Relaxed point defects in Sc7SiS5 (Cmcm)

Each is one defect in a periodic cell, named by the atoms that it adds and removes. Nearby atoms may have rearranged, and its site needn't be the most stable one. Unless it was free, the lattice is the bulk crystal's, which may come from another functional.

One S vacancy (S29Sc42Si6), relaxed in r2SCAN:
77
Lattice="-5.5413 -6.0346 0 0 -12.0692 0 0 -24.1384 21.5414" pbc="T T T"
S -3.682 -12.069 0
S -1.859 -6.035 0
Sc -3.66 -16.413 0.804
Sc -1.881 -10.378 0.804
Sc 0 -4.375 0.778
S -1.838 -14.781 1.552
S 0 -8.776 1.558
S -3.703 -8.747 1.552
Sc -3.7 -13.245 2.526
Sc -1.842 -7.211 2.526
Sc 0 -13.279 2.613
S -3.701 -17.563 3.057
S -1.84 -11.528 3.057
S 0 -5.475 3.071
Sc -1.864 -15.897 3.831
Sc -3.678 -9.863 3.831
Sc 0 -9.87 3.834
Sc -3.693 -18.528 5.378
Si 0 -14.452 5.358
Si -3.699 -14.438 5.371
Sc -1.849 -12.494 5.378
Si -1.842 -8.403 5.371
Sc 0 -6.45 5.382
Sc -3.688 -21.911 6.916
Sc -1.853 -15.877 6.916
Sc 0 -9.842 6.918
S -3.695 -17.536 7.686
S 0 -17.53 7.688
S -1.846 -11.501 7.686
Sc -3.697 -25.299 8.227
Sc -1.845 -19.265 8.227
Sc 0 -13.226 8.237
S -3.694 -20.821 9.206
S 0 -20.82 9.208
S -1.848 -14.786 9.206
Sc -1.846 -22.467 9.974
Sc -3.695 -16.433 9.974
Sc 0 -16.433 9.975
S -3.693 -24.138 10.771
S -1.848 -18.104 10.771
S 0 -12.069 10.771
Sc -1.846 -25.81 11.568
Sc -3.695 -19.775 11.568
Sc 0 -19.775 11.567
S -3.694 -27.456 12.336
S -1.848 -21.422 12.336
S 0 -15.387 12.334
Sc -3.697 -22.977 13.315
Sc 0 -22.982 13.305
Sc -1.845 -16.943 13.315
S -3.695 -30.741 13.855
S -1.846 -24.706 13.855
S 0 -18.678 13.854
Sc -3.688 -26.365 14.626
Sc 0 -26.366 14.624
Sc -1.853 -20.331 14.626
Si -3.699 -33.839 16.17
Sc 0 -29.757 16.159
Sc -3.693 -29.749 16.164
Si -1.842 -27.804 16.17
Sc -1.849 -23.714 16.164
Si 0 -21.755 16.183
Sc -1.864 -32.38 17.71
Sc -3.678 -26.345 17.71
Sc 0 -26.338 17.707
S -3.701 -30.714 18.484
S 0 -30.733 18.47
S -1.84 -24.68 18.484
Sc 0 -22.928 18.928
Sc -3.7 -35.031 19.015
Sc -1.842 -28.997 19.015
S -1.838 -33.496 19.99
S -3.703 -27.461 19.99
S 0 -27.432 19.984
Sc -3.66 -31.864 20.737
Sc -1.881 -25.829 20.737
Sc 0 -31.833 20.764
